Relaxed structures from a DFT study of the Ru adatom on Ru/Si-terminated Pnma Ru2Si(010)

They can include metastable forms and reference structures, such as a clean host or a free molecule. Learned potentials proposed many of the starting structures, and made any amorphous part.

The clean face (20 Ru and 10 Si atoms), relaxed in r2SCAN with the first 12 atoms held:
30
Lattice="5.2649 0 0 0 7.3918 0 0 0 23" pbc="T T F"
Ru 0.879 0.483 6.5
Si 3.688 0.722 6.5
Si 1.055 2.974 6.5
Ru 3.511 3.213 6.5
Ru 0.074 5.266 6.5
Ru 2.706 5.822 6.5
Ru 2.559 1.57 8.503
Ru 5.191 2.126 8.503
Ru 1.754 4.179 8.503
Si 4.21 4.418 8.503
Si 1.577 6.67 8.503
Ru 4.386 6.909 8.503
Ru 0.864 0.494 10.491
Si 3.678 0.712 10.507
Si 1.045 2.984 10.507
Ru 3.496 3.202 10.491
Ru 0.071 5.261 10.515
Ru 2.704 5.826 10.515
Ru 2.561 1.588 12.471
Ru 5.193 2.108 12.471
Ru 1.763 4.198 12.526
Si 4.18 4.35 12.523
Si 1.548 6.737 12.523
Ru 4.396 6.889 12.526
Ru 0.03 5.28 14.409
Ru 2.662 5.808 14.409
Ru 0.916 0.623 14.516
Si 3.653 0.614 14.516
Si 1.021 3.082 14.516
Ru 3.548 3.073 14.516

A slab (80 Ru and 40 Si atoms), relaxed in r2SCAN with the first 48 atoms held:
120
Lattice="10.5297 -7.3918 0 10.5297 7.3918 0 0 0 23" pbc="T T F"
Si 6.32 -4.418 6.5
Si 11.585 -4.418 6.5
Ru 8.776 -4.179 6.5
Ru 14.041 -4.179 6.5
Ru 5.338 -2.126 6.5
Ru 10.603 -2.126 6.5
Ru 15.868 -2.126 6.5
Ru 2.706 -1.57 6.5
Ru 7.971 -1.57 6.5
Ru 13.236 -1.57 6.5
Ru 18.501 -1.57 6.5
Ru 0.879 0.483 6.5
Ru 6.144 0.483 6.5
Ru 11.409 0.483 6.5
Ru 16.673 0.483 6.5
Si 3.688 0.722 6.5
Si 8.952 0.722 6.5
Si 14.217 0.722 6.5
Si 19.482 0.722 6.5
Si 6.32 2.974 6.5
Si 11.585 2.974 6.5
Ru 8.776 3.213 6.5
Ru 14.041 3.213 6.5
Ru 10.603 5.266 6.5
Ru 10.456 -5.266 8.503
Ru 7.019 -3.213 8.503
Ru 12.283 -3.213 8.503
Si 9.475 -2.974 8.503
Si 14.74 -2.974 8.503
Si 1.577 -0.722 8.503
Si 6.842 -0.722 8.503
Si 12.107 -0.722 8.503
Si 17.372 -0.722 8.503
Ru 4.386 -0.483 8.503
Ru 9.651 -0.483 8.503
Ru 14.916 -0.483 8.503
Ru 20.181 -0.483 8.503
Ru 2.559 1.57 8.503
Ru 7.824 1.57 8.503
Ru 13.088 1.57 8.503
Ru 18.353 1.57 8.503
Ru 5.191 2.126 8.503
Ru 10.456 2.126 8.503
Ru 15.721 2.126 8.503
Ru 7.019 4.179 8.503
Ru 12.283 4.179 8.503
Si 9.475 4.418 8.503
Si 14.74 4.418 8.503
Si 6.309 -4.407 10.507
Si 11.574 -4.407 10.507
Ru 8.76 -4.19 10.491
Ru 14.025 -4.19 10.491
Ru 5.335 -2.13 10.515
Ru 10.6 -2.13 10.515
Ru 15.865 -2.13 10.515
Ru 2.703 -1.565 10.515
Ru 7.967 -1.566 10.515
Ru 13.232 -1.566 10.515
Ru 18.497 -1.565 10.515
Ru 0.863 0.495 10.491
Ru 6.128 0.495 10.491
Ru 11.393 0.494 10.491
Ru 16.657 0.494 10.491
Si 3.677 0.711 10.507
Si 8.942 0.711 10.507
Si 14.207 0.711 10.507
Si 19.471 0.711 10.507
Si 6.309 2.985 10.507
Si 11.574 2.985 10.507
Ru 8.76 3.201 10.491
Ru 14.025 3.201 10.491
Ru 10.6 5.261 10.515
Ru 10.457 -5.283 12.471
Ru 7.027 -3.192 12.526
Ru 12.292 -3.192 12.526
Si 9.444 -3.042 12.524
Si 14.709 -3.042 12.524
Si 1.546 -0.654 12.524
Si 6.811 -0.654 12.524
Si 12.076 -0.654 12.524
Si 17.341 -0.654 12.524
Ru 4.395 -0.504 12.526
Ru 9.66 -0.504 12.526
Ru 14.925 -0.504 12.526
Ru 20.189 -0.504 12.526
Ru 2.56 1.587 12.471
Ru 7.825 1.587 12.471
Ru 13.09 1.587 12.471
Ru 18.355 1.587 12.471
Ru 5.193 2.109 12.471
Ru 10.457 2.109 12.471
Ru 15.722 2.109 12.471
Ru 7.027 4.2 12.526
Ru 12.292 4.2 12.526
Si 9.444 4.35 12.524
Si 14.709 4.35 12.524
Ru 5.293 -2.113 14.41
Ru 10.558 -2.113 14.41
Ru 15.823 -2.113 14.41
Ru 2.66 -1.583 14.41
Ru 7.925 -1.583 14.41
Ru 13.19 -1.583 14.41
Ru 18.455 -1.583 14.41
Ru 10.558 5.279 14.41
Si 6.287 -4.31 14.516
Ru 8.813 -4.32 14.516
Si 11.552 -4.31 14.516
Ru 14.077 -4.32 14.516
Ru 0.915 0.624 14.516
Si 3.655 0.614 14.516
Ru 6.18 0.624 14.516
Si 8.919 0.614 14.516
Ru 11.445 0.624 14.516
Si 14.184 0.614 14.516
Ru 16.71 0.624 14.516
Si 19.449 0.614 14.516
Si 6.287 3.082 14.516
Ru 8.813 3.072 14.516
Si 11.552 3.082 14.516
Ru 14.077 3.072 14.516

A slab (81 Ru and 40 Si atoms), relaxed in r2SCAN with the first 48 atoms held:
121
Lattice="10.5297 -7.3918 0 10.5297 7.3918 0 0 0 23" pbc="T T F"
Si 6.32 -4.418 6.5
Si 11.585 -4.418 6.5
Ru 8.776 -4.179 6.5
Ru 14.041 -4.179 6.5
Ru 5.338 -2.126 6.5
Ru 10.603 -2.126 6.5
Ru 15.868 -2.126 6.5
Ru 2.706 -1.57 6.5
Ru 7.971 -1.57 6.5
Ru 13.236 -1.57 6.5
Ru 18.501 -1.57 6.5
Ru 0.879 0.483 6.5
Ru 6.144 0.483 6.5
Ru 11.409 0.483 6.5
Ru 16.673 0.483 6.5
Si 3.688 0.722 6.5
Si 8.952 0.722 6.5
Si 14.217 0.722 6.5
Si 19.482 0.722 6.5
Si 6.32 2.974 6.5
Si 11.585 2.974 6.5
Ru 8.776 3.213 6.5
Ru 14.041 3.213 6.5
Ru 10.603 5.266 6.5
Ru 10.456 -5.266 8.503
Ru 7.019 -3.213 8.503
Ru 12.283 -3.213 8.503
Si 9.475 -2.974 8.503
Si 14.74 -2.974 8.503
Si 1.577 -0.722 8.503
Si 6.842 -0.722 8.503
Si 12.107 -0.722 8.503
Si 17.372 -0.722 8.503
Ru 4.386 -0.483 8.503
Ru 9.651 -0.483 8.503
Ru 14.916 -0.483 8.503
Ru 20.181 -0.483 8.503
Ru 2.559 1.57 8.503
Ru 7.824 1.57 8.503
Ru 13.088 1.57 8.503
Ru 18.353 1.57 8.503
Ru 5.191 2.126 8.503
Ru 10.456 2.126 8.503
Ru 15.721 2.126 8.503
Ru 7.019 4.179 8.503
Ru 12.283 4.179 8.503
Si 9.475 4.418 8.503
Si 14.74 4.418 8.503
Si 6.3 -4.395 10.513
Si 11.592 -4.403 10.485
Ru 8.774 -4.204 10.486
Ru 14.054 -4.214 10.5
Ru 10.604 -2.12 10.482
Ru 15.879 -2.111 10.506
Ru 2.698 -1.572 10.54
Ru 7.973 -1.573 10.496
Ru 13.238 -1.558 10.515
Ru 18.495 -1.577 10.506
Ru 0.879 0.483 10.487
Ru 6.109 0.515 10.511
Ru 11.391 0.501 10.474
Ru 16.665 0.534 10.509
Si 3.676 0.68 10.536
Si 8.94 0.705 10.507
Si 14.215 0.719 10.505
Si 19.48 0.706 10.501
Si 6.287 2.982 10.514
Si 11.577 2.981 10.506
Ru 8.743 3.195 10.488
Ru 14.024 3.189 10.492
Ru 10.588 5.253 10.505
Ru 5.33 -2.135 10.569
Ru 10.474 -5.298 12.433
Si 14.692 -2.942 12.428
Ru 7.182 -3.225 12.497
Ru 12.248 -3.153 12.505
Si 9.57 -3.05 12.508
Si 6.759 -0.763 12.478
Si 17.36 -0.706 12.483
Si 1.57 -0.642 12.523
Si 12.076 -0.609 12.497
Ru 9.67 -0.518 12.515
Ru 20.188 -0.529 12.507
Ru 14.94 -0.44 12.52
Ru 7.807 1.537 12.469
Ru 2.535 1.627 12.491
Ru 13.076 1.62 12.479
Ru 18.371 1.556 12.494
Ru 10.426 2.092 12.457
Ru 6.984 4.121 12.535
Ru 12.19 4.198 12.539
Si 9.416 4.342 12.524
Si 14.545 4.399 12.502
Ru 4.319 -0.462 12.629
Ru 5.125 2.065 12.643
Ru 15.734 2.202 12.581
Ru 5.315 -2.532 14.365
Ru 10.653 -2.09 14.416
Ru 15.877 -2.143 14.377
Ru 8.046 -1.701 14.361
Ru 18.471 -1.659 14.394
Ru 13.225 -1.431 14.377
Ru 10.541 5.308 14.426
Si 6.599 -4.525 14.507
Ru 9.037 -4.365 14.525
Si 11.598 -4.377 14.527
Ru 14.039 -3.947 14.483
Ru 2.623 -1.517 14.478
Ru 6.339 0.401 14.529
Ru 16.764 0.472 14.504
Si 19.436 0.546 14.537
Ru 0.822 0.575 14.479
Si 8.923 0.565 14.525
Ru 11.39 0.657 14.517
Si 14.243 0.731 14.519
Ru 8.829 3.045 14.518
Ru 13.841 3.078 14.55
Si 6.293 2.936 14.564
Si 11.427 3.098 14.563
Ru 3.712 1.039 14.662
Si 4.589 -0.824 15.707

A slab (81 Ru and 40 Si atoms), relaxed in r2SCAN with the first 48 atoms held:
121
Lattice="10.5297 -7.3918 0 10.5297 7.3918 0 0 0 23" pbc="T T F"
Si 6.32 -4.418 6.5
Si 11.585 -4.418 6.5
Ru 8.776 -4.179 6.5
Ru 14.041 -4.179 6.5
Ru 5.338 -2.126 6.5
Ru 10.603 -2.126 6.5
Ru 15.868 -2.126 6.5
Ru 2.706 -1.57 6.5
Ru 7.971 -1.57 6.5
Ru 13.236 -1.57 6.5
Ru 18.501 -1.57 6.5
Ru 0.879 0.483 6.5
Ru 6.144 0.483 6.5
Ru 11.409 0.483 6.5
Ru 16.673 0.483 6.5
Si 3.688 0.722 6.5
Si 8.952 0.722 6.5
Si 14.217 0.722 6.5
Si 19.482 0.722 6.5
Si 6.32 2.974 6.5
Si 11.585 2.974 6.5
Ru 8.776 3.213 6.5
Ru 14.041 3.213 6.5
Ru 10.603 5.266 6.5
Ru 10.456 -5.266 8.503
Ru 7.019 -3.213 8.503
Ru 12.283 -3.213 8.503
Si 9.475 -2.974 8.503
Si 14.74 -2.974 8.503
Si 1.577 -0.722 8.503
Si 6.842 -0.722 8.503
Si 12.107 -0.722 8.503
Si 17.372 -0.722 8.503
Ru 4.386 -0.483 8.503
Ru 9.651 -0.483 8.503
Ru 14.916 -0.483 8.503
Ru 20.181 -0.483 8.503
Ru 2.559 1.57 8.503
Ru 7.824 1.57 8.503
Ru 13.088 1.57 8.503
Ru 18.353 1.57 8.503
Ru 5.191 2.126 8.503
Ru 10.456 2.126 8.503
Ru 15.721 2.126 8.503
Ru 7.019 4.179 8.503
Ru 12.283 4.179 8.503
Si 9.475 4.418 8.503
Si 14.74 4.418 8.503
Si 6.281 -4.403 10.518
Si 11.596 -4.413 10.483
Ru 8.748 -4.205 10.499
Ru 14.046 -4.211 10.494
Ru 5.341 -2.135 10.533
Ru 10.596 -2.133 10.492
Ru 15.869 -2.117 10.508
Ru 7.966 -1.58 10.504
Ru 13.229 -1.566 10.506
Ru 18.498 -1.557 10.5
Ru 0.893 0.482 10.492
Ru 6.12 0.518 10.519
Ru 11.378 0.489 10.478
Ru 16.658 0.536 10.514
Si 8.94 0.707 10.482
Si 14.217 0.708 10.494
Si 19.501 0.719 10.502
Si 6.299 2.982 10.521
Si 11.582 2.993 10.507
Ru 8.755 3.225 10.472
Ru 14.028 3.175 10.482
Ru 10.596 5.267 10.511
Ru 2.714 -1.571 10.562
Si 3.707 0.669 10.559
Ru 10.485 -5.286 12.44
Ru 7.845 1.591 12.424
Ru 13.061 1.601 12.448
Ru 10.425 2.109 12.43
Si 14.584 4.386 12.442
Ru 7.077 -3.207 12.515
Ru 12.255 -3.174 12.499
Si 9.488 -3.033 12.502
Si 14.697 -2.982 12.453
Si 6.883 -0.65 12.506
Si 17.35 -0.688 12.482
Si 12.05 -0.644 12.496
Ru 9.626 -0.507 12.517
Ru 14.902 -0.465 12.51
Ru 20.191 -0.511 12.511
Ru 2.582 1.591 12.492
Ru 18.374 1.569 12.517
Ru 6.98 4.191 12.524
Si 9.411 4.359 12.532
Si 1.568 -0.651 12.554
Ru 5.157 2.111 12.639
Ru 15.725 2.159 12.605
Ru 12.209 4.204 12.56
Ru 4.444 -0.545 12.69
Ru 5.134 -2.969 14.45
Ru 15.79 -2.096 14.418
Ru 10.579 -2.046 14.39
Ru 7.872 -1.663 14.435
Ru 18.471 -1.636 14.409
Ru 13.159 -1.512 14.392
Ru 10.549 5.331 14.425
Si 6.744 -4.656 14.52
Ru 9.091 -4.333 14.532
Si 11.59 -4.311 14.538
Ru 13.994 -4.043 14.494
Ru 2.672 -1.5 14.487
Ru 16.716 0.414 14.504
Ru 0.873 0.609 14.493
Si 14.168 0.628 14.538
Si 19.456 0.572 14.535
Ru 11.39 0.66 14.499
Ru 8.807 3.02 14.51
Si 8.944 0.52 14.572
Ru 6.517 0.847 14.553
Ru 13.687 2.947 14.552
Si 11.316 3.101 14.574
Si 6.305 3.205 14.635
Ru 3.75 0.942 14.669
Si 5.167 -0.878 15.296

A slab (81 Ru and 40 Si atoms), relaxed in r2SCAN with the first 48 atoms held:
121
Lattice="10.5297 -7.3918 0 10.5297 7.3918 0 0 0 23" pbc="T T F"
Si 6.32 -4.418 6.5
Si 11.585 -4.418 6.5
Ru 8.776 -4.179 6.5
Ru 14.041 -4.179 6.5
Ru 5.338 -2.126 6.5
Ru 10.603 -2.126 6.5
Ru 15.868 -2.126 6.5
Ru 2.706 -1.57 6.5
Ru 7.971 -1.57 6.5
Ru 13.236 -1.57 6.5
Ru 18.501 -1.57 6.5
Ru 0.879 0.483 6.5
Ru 6.144 0.483 6.5
Ru 11.409 0.483 6.5
Ru 16.673 0.483 6.5
Si 3.688 0.722 6.5
Si 8.952 0.722 6.5
Si 14.217 0.722 6.5
Si 19.482 0.722 6.5
Si 6.32 2.974 6.5
Si 11.585 2.974 6.5
Ru 8.776 3.213 6.5
Ru 14.041 3.213 6.5
Ru 10.603 5.266 6.5
Ru 10.456 -5.266 8.503
Ru 7.019 -3.213 8.503
Ru 12.283 -3.213 8.503
Si 9.475 -2.974 8.503
Si 14.74 -2.974 8.503
Si 1.577 -0.722 8.503
Si 6.842 -0.722 8.503
Si 12.107 -0.722 8.503
Si 17.372 -0.722 8.503
Ru 4.386 -0.483 8.503
Ru 9.651 -0.483 8.503
Ru 14.916 -0.483 8.503
Ru 20.181 -0.483 8.503
Ru 2.559 1.57 8.503
Ru 7.824 1.57 8.503
Ru 13.088 1.57 8.503
Ru 18.353 1.57 8.503
Ru 5.191 2.126 8.503
Ru 10.456 2.126 8.503
Ru 15.721 2.126 8.503
Ru 7.019 4.179 8.503
Ru 12.283 4.179 8.503
Si 9.475 4.418 8.503
Si 14.74 4.418 8.503
Si 6.319 -4.399 10.505
Si 11.577 -4.408 10.528
Ru 8.774 -4.192 10.5
Ru 14.024 -4.208 10.493
Ru 5.338 -2.125 10.514
Ru 10.604 -2.138 10.528
Ru 15.879 -2.117 10.48
Ru 2.707 -1.569 10.51
Ru 7.97 -1.563 10.508
Ru 13.237 -1.573 10.529
Ru 18.494 -1.569 10.493
Ru 0.867 0.507 10.502
Ru 6.118 0.504 10.493
Ru 11.396 0.491 10.492
Ru 16.662 0.502 10.489
Si 3.656 0.713 10.523
Si 8.945 0.715 10.502
Si 14.205 0.711 10.501
Si 19.477 0.715 10.497
Si 6.303 2.981 10.516
Si 11.574 2.98 10.505
Ru 8.758 3.202 10.482
Ru 14.028 3.204 10.493
Ru 10.598 5.259 10.519
Si 14.742 -2.961 12.428
Ru 10.464 -5.304 12.526
Ru 7.03 -3.177 12.528
Si 9.456 -3.06 12.543
Si 1.508 -0.716 12.482
Si 6.833 -0.654 12.51
Si 12.059 -0.685 12.52
Si 17.365 -0.64 12.519
Ru 4.415 -0.493 12.519
Ru 9.646 -0.505 12.52
Ru 14.95 -0.477 12.517
Ru 20.133 -0.525 12.512
Ru 7.825 1.591 12.465
Ru 13.093 1.574 12.47
Ru 18.359 1.594 12.467
Ru 5.181 2.141 12.519
Ru 10.458 2.1 12.473
Ru 15.727 2.128 12.466
Ru 7.025 4.204 12.519
Ru 12.298 4.176 12.523
Si 9.443 4.332 12.516
Si 14.712 4.368 12.526
Ru 12.307 -3.228 12.567
Ru 2.559 1.548 12.552
Ru 5.295 -2.078 14.416
Ru 10.558 -2.079 14.425
Ru 15.863 -2.068 14.388
Ru 2.667 -1.594 14.39
Ru 7.95 -1.593 14.406
Ru 13.223 -1.565 14.395
Ru 18.451 -1.59 14.418
Ru 10.553 5.264 14.398
Si 6.254 -4.274 14.528
Ru 8.761 -4.314 14.527
Ru 14.146 -4.14 14.502
Ru 0.847 0.459 14.521
Ru 6.253 0.593 14.518
Si 8.935 0.62 14.518
Ru 11.455 0.61 14.51
Si 14.212 0.63 14.514
Si 19.419 0.613 14.527
Ru 16.734 0.663 14.519
Si 6.28 3.086 14.52
Ru 8.788 3.072 14.513
Si 11.554 3.068 14.517
Ru 14.085 3.08 14.513
Si 11.435 -4.291 14.553
Si 3.773 0.576 14.559
Ru 12.826 -5.594 15.936

A slab (81 Ru and 40 Si atoms), relaxed in r2SCAN with the first 48 atoms held:
121
Lattice="10.5297 -7.3918 0 10.5297 7.3918 0 0 0 23" pbc="T T F"
Si 6.32 -4.418 6.5
Si 11.585 -4.418 6.5
Ru 8.776 -4.179 6.5
Ru 14.041 -4.179 6.5
Ru 5.338 -2.126 6.5
Ru 10.603 -2.126 6.5
Ru 15.868 -2.126 6.5
Ru 2.706 -1.57 6.5
Ru 7.971 -1.57 6.5
Ru 13.236 -1.57 6.5
Ru 18.501 -1.57 6.5
Ru 0.879 0.483 6.5
Ru 6.144 0.483 6.5
Ru 11.409 0.483 6.5
Ru 16.673 0.483 6.5
Si 3.688 0.722 6.5
Si 8.952 0.722 6.5
Si 14.217 0.722 6.5
Si 19.482 0.722 6.5
Si 6.32 2.974 6.5
Si 11.585 2.974 6.5
Ru 8.776 3.213 6.5
Ru 14.041 3.213 6.5
Ru 10.603 5.266 6.5
Ru 10.456 -5.266 8.503
Ru 7.019 -3.213 8.503
Ru 12.283 -3.213 8.503
Si 9.475 -2.974 8.503
Si 14.74 -2.974 8.503
Si 1.577 -0.722 8.503
Si 6.842 -0.722 8.503
Si 12.107 -0.722 8.503
Si 17.372 -0.722 8.503
Ru 4.386 -0.483 8.503
Ru 9.651 -0.483 8.503
Ru 14.916 -0.483 8.503
Ru 20.181 -0.483 8.503
Ru 2.559 1.57 8.503
Ru 7.824 1.57 8.503
Ru 13.088 1.57 8.503
Ru 18.353 1.57 8.503
Ru 5.191 2.126 8.503
Ru 10.456 2.126 8.503
Ru 15.721 2.126 8.503
Ru 7.019 4.179 8.503
Ru 12.283 4.179 8.503
Si 9.475 4.418 8.503
Si 14.74 4.418 8.503
Si 6.326 -4.426 10.506
Ru 8.766 -4.182 10.487
Ru 14.02 -4.193 10.539
Ru 5.336 -2.143 10.5
Ru 10.597 -2.129 10.546
Ru 15.86 -2.134 10.522
Ru 2.704 -1.568 10.526
Ru 7.957 -1.572 10.506
Ru 13.232 -1.564 10.53
Ru 18.498 -1.563 10.501
Ru 0.896 0.509 10.5
Ru 6.112 0.477 10.483
Ru 11.384 0.518 10.463
Ru 16.644 0.492 10.492
Si 3.645 0.724 10.535
Si 8.94 0.707 10.489
Si 14.183 0.709 10.514
Si 19.501 0.712 10.49
Si 6.33 2.982 10.469
Si 11.582 2.991 10.49
Ru 8.765 3.209 10.48
Ru 14.023 3.169 10.511
Ru 10.606 5.268 10.502
Si 11.604 -4.368 10.557
Si 11.935 -0.626 12.436
Ru 7.829 1.579 12.433
Ru 18.372 1.571 12.432
Ru 5.247 2.121 12.431
Ru 10.45 2.107 12.444
Ru 10.461 -5.291 12.451
Ru 7.004 -3.208 12.521
Si 6.81 -0.673 12.519
Si 17.383 -0.675 12.511
Si 1.575 -0.614 12.525
Ru 4.387 -0.506 12.525
Ru 9.574 -0.505 12.53
Ru 14.974 -0.507 12.498
Ru 20.198 -0.522 12.512
Ru 15.723 2.103 12.502
Ru 7.022 4.19 12.505
Ru 12.274 4.184 12.508
Si 9.444 4.346 12.5
Si 14.719 4.377 12.492
Si 9.423 -3.062 12.56
Si 14.715 -3.058 12.579
Ru 13.09 1.545 12.572
Ru 2.613 1.611 12.602
Ru 12.303 -3.114 12.668
Ru 5.293 -2.066 14.426
Ru 15.838 -2.061 14.426
Ru 7.92 -1.661 14.414
Ru 18.473 -1.69 14.402
Ru 2.591 -1.618 14.434
Ru 13.094 -1.03 14.373
Ru 10.545 5.247 14.399
Ru 8.713 -4.431 14.518
Si 6.229 -4.29 14.534
Ru 10.508 -2.108 14.457
Ru 0.813 0.536 14.539
Si 19.445 0.507 14.548
Ru 6.264 0.642 14.501
Ru 16.932 0.626 14.528
Ru 11.16 0.697 14.535
Si 14.519 0.871 14.497
Ru 8.841 3.014 14.503
Si 11.537 3.067 14.521
Ru 14.078 3.238 14.501
Si 11.207 -4.444 14.564
Si 8.78 0.554 14.576
Si 6.402 3.154 14.584
Si 3.789 0.347 14.687
Ru 4.066 2.664 14.671
Ru 12.998 -3.202 15.301

A slab (81 Ru and 40 Si atoms), relaxed in r2SCAN with the first 48 atoms held:
121
Lattice="10.5297 -7.3918 0 10.5297 7.3918 0 0 0 23" pbc="T T F"
Si 6.32 -4.418 6.5
Si 11.585 -4.418 6.5
Ru 8.776 -4.179 6.5
Ru 14.041 -4.179 6.5
Ru 5.338 -2.126 6.5
Ru 10.603 -2.126 6.5
Ru 15.868 -2.126 6.5
Ru 2.706 -1.57 6.5
Ru 7.971 -1.57 6.5
Ru 13.236 -1.57 6.5
Ru 18.501 -1.57 6.5
Ru 0.879 0.483 6.5
Ru 6.144 0.483 6.5
Ru 11.409 0.483 6.5
Ru 16.673 0.483 6.5
Si 3.688 0.722 6.5
Si 8.952 0.722 6.5
Si 14.217 0.722 6.5
Si 19.482 0.722 6.5
Si 6.32 2.974 6.5
Si 11.585 2.974 6.5
Ru 8.776 3.213 6.5
Ru 14.041 3.213 6.5
Ru 10.603 5.266 6.5
Ru 10.456 -5.266 8.503
Ru 7.019 -3.213 8.503
Ru 12.283 -3.213 8.503
Si 9.475 -2.974 8.503
Si 14.74 -2.974 8.503
Si 1.577 -0.722 8.503
Si 6.842 -0.722 8.503
Si 12.107 -0.722 8.503
Si 17.372 -0.722 8.503
Ru 4.386 -0.483 8.503
Ru 9.651 -0.483 8.503
Ru 14.916 -0.483 8.503
Ru 20.181 -0.483 8.503
Ru 2.559 1.57 8.503
Ru 7.824 1.57 8.503
Ru 13.088 1.57 8.503
Ru 18.353 1.57 8.503
Ru 5.191 2.126 8.503
Ru 10.456 2.126 8.503
Ru 15.721 2.126 8.503
Ru 7.019 4.179 8.503
Ru 12.283 4.179 8.503
Si 9.475 4.418 8.503
Si 14.74 4.418 8.503
Si 6.319 -4.399 10.505
Si 11.578 -4.408 10.529
Ru 8.774 -4.192 10.5
Ru 14.024 -4.208 10.493
Ru 5.338 -2.125 10.514
Ru 10.604 -2.138 10.528
Ru 15.879 -2.117 10.48
Ru 2.707 -1.569 10.51
Ru 7.97 -1.563 10.508
Ru 13.237 -1.573 10.53
Ru 18.494 -1.569 10.493
Ru 0.866 0.507 10.501
Ru 6.119 0.504 10.493
Ru 11.396 0.491 10.492
Ru 16.662 0.502 10.489
Si 3.656 0.713 10.523
Si 8.945 0.715 10.502
Si 14.204 0.71 10.501
Si 19.477 0.715 10.497
Si 6.303 2.982 10.516
Si 11.574 2.98 10.505
Ru 8.757 3.202 10.482
Ru 14.028 3.204 10.493
Ru 10.598 5.259 10.519
Si 14.741 -2.961 12.428
Ru 10.464 -5.304 12.526
Ru 7.03 -3.178 12.528
Si 9.456 -3.06 12.543
Si 1.508 -0.716 12.481
Si 6.833 -0.654 12.51
Si 12.059 -0.685 12.52
Si 17.365 -0.64 12.519
Ru 4.415 -0.493 12.519
Ru 9.646 -0.505 12.52
Ru 14.95 -0.477 12.517
Ru 20.133 -0.525 12.512
Ru 7.825 1.591 12.465
Ru 13.093 1.574 12.469
Ru 18.359 1.594 12.467
Ru 5.181 2.142 12.52
Ru 10.458 2.1 12.472
Ru 15.727 2.128 12.466
Ru 7.026 4.204 12.519
Ru 12.298 4.176 12.523
Si 9.443 4.332 12.516
Si 14.712 4.368 12.525
Ru 12.307 -3.228 12.567
Ru 2.559 1.548 12.551
Ru 5.295 -2.079 14.416
Ru 10.558 -2.079 14.425
Ru 15.863 -2.068 14.387
Ru 2.667 -1.595 14.39
Ru 7.949 -1.593 14.406
Ru 13.223 -1.564 14.395
Ru 18.45 -1.59 14.418
Ru 10.553 5.265 14.399
Si 6.254 -4.275 14.528
Ru 8.761 -4.313 14.527
Ru 14.145 -4.139 14.501
Ru 0.848 0.459 14.521
Ru 6.251 0.593 14.518
Si 8.934 0.619 14.518
Ru 11.454 0.611 14.51
Si 14.211 0.63 14.514
Si 19.419 0.613 14.527
Ru 16.734 0.662 14.52
Si 6.28 3.085 14.52
Ru 8.789 3.072 14.513
Si 11.553 3.068 14.517
Ru 14.085 3.08 14.514
Si 11.435 -4.291 14.553
Si 3.771 0.576 14.559
Ru 12.826 -5.593 15.937

A slab (81 Ru and 40 Si atoms), relaxed in r2SCAN with the first 48 atoms held:
121
Lattice="10.5297 -7.3918 0 10.5297 7.3918 0 0 0 23" pbc="T T F"
Si 6.32 -4.418 6.5
Si 11.585 -4.418 6.5
Ru 8.776 -4.179 6.5
Ru 14.041 -4.179 6.5
Ru 5.338 -2.126 6.5
Ru 10.603 -2.126 6.5
Ru 15.868 -2.126 6.5
Ru 2.706 -1.57 6.5
Ru 7.971 -1.57 6.5
Ru 13.236 -1.57 6.5
Ru 18.501 -1.57 6.5
Ru 0.879 0.483 6.5
Ru 6.144 0.483 6.5
Ru 11.409 0.483 6.5
Ru 16.673 0.483 6.5
Si 3.688 0.722 6.5
Si 8.952 0.722 6.5
Si 14.217 0.722 6.5
Si 19.482 0.722 6.5
Si 6.32 2.974 6.5
Si 11.585 2.974 6.5
Ru 8.776 3.213 6.5
Ru 14.041 3.213 6.5
Ru 10.603 5.266 6.5
Ru 10.456 -5.266 8.503
Ru 7.019 -3.213 8.503
Ru 12.283 -3.213 8.503
Si 9.475 -2.974 8.503
Si 14.74 -2.974 8.503
Si 1.577 -0.722 8.503
Si 6.842 -0.722 8.503
Si 12.107 -0.722 8.503
Si 17.372 -0.722 8.503
Ru 4.386 -0.483 8.503
Ru 9.651 -0.483 8.503
Ru 14.916 -0.483 8.503
Ru 20.181 -0.483 8.503
Ru 2.559 1.57 8.503
Ru 7.824 1.57 8.503
Ru 13.088 1.57 8.503
Ru 18.353 1.57 8.503
Ru 5.191 2.126 8.503
Ru 10.456 2.126 8.503
Ru 15.721 2.126 8.503
Ru 7.019 4.179 8.503
Ru 12.283 4.179 8.503
Si 9.475 4.418 8.503
Si 14.74 4.418 8.503
Si 6.311 -4.419 10.513
Si 11.571 -4.407 10.495
Ru 8.761 -4.183 10.49
Ru 14.024 -4.197 10.483
Ru 5.342 -2.139 10.503
Ru 10.597 -2.13 10.531
Ru 15.868 -2.119 10.508
Ru 2.705 -1.574 10.513
Ru 7.97 -1.56 10.512
Ru 13.227 -1.558 10.533
Ru 18.497 -1.556 10.516
Ru 0.872 0.49 10.486
Ru 6.125 0.478 10.486
Ru 11.411 0.485 10.516
Ru 16.638 0.499 10.498
Si 3.675 0.704 10.508
Si 8.972 0.723 10.507
Si 19.481 0.723 10.499
Si 6.296 2.979 10.487
Si 11.612 2.982 10.478
Ru 8.739 3.21 10.482
Ru 14.032 3.162 10.506
Ru 10.601 5.258 10.504
Si 14.19 0.695 10.556
Ru 7.805 1.595 12.441
Ru 10.446 2.139 12.399
Ru 10.463 -5.283 12.46
Ru 7.044 -3.201 12.517
Ru 12.323 -3.21 12.502
Si 14.778 -3.073 12.474
Si 9.475 -3.037 12.537
Si 1.55 -0.655 12.52
Si 6.816 -0.659 12.532
Si 17.332 -0.657 12.519
Ru 4.394 -0.52 12.521
Ru 9.608 -0.495 12.544
Ru 20.199 -0.489 12.512
Ru 2.562 1.576 12.471
Ru 18.358 1.579 12.463
Ru 5.203 2.088 12.451
Ru 15.726 2.112 12.515
Ru 7.025 4.185 12.502
Ru 12.29 4.198 12.514
Si 9.445 4.386 12.507
Si 14.72 4.362 12.481
Si 12.026 -0.659 12.625
Ru 14.904 -0.506 12.601
Ru 13.059 1.568 12.581
Ru 15.918 -2.161 14.403
Ru 5.319 -2.115 14.394
Ru 10.584 -2.106 14.44
Ru 13.386 -1.767 14.396
Ru 2.647 -1.569 14.42
Ru 7.923 -1.636 14.426
Ru 18.499 -1.617 14.378
Ru 10.585 5.321 14.401
Ru 11.43 -6.749 14.519
Si 6.347 -4.316 14.519
Ru 8.853 -4.331 14.513
Si 11.585 -4.308 14.488
Ru 14.179 -4.347 14.509
Si 3.626 0.595 14.517
Ru 6.146 0.62 14.521
Ru 16.797 0.609 14.536
Si 19.464 0.602 14.52
Si 6.35 3.039 14.51
Ru 8.865 3.085 14.475
Si 11.588 3.159 14.549
Ru 14.101 3.238 14.511
Si 8.703 0.601 14.551
Si 14.32 0.778 14.577
Ru 11.078 0.857 14.58
Ru 12.667 -0.214 15.906
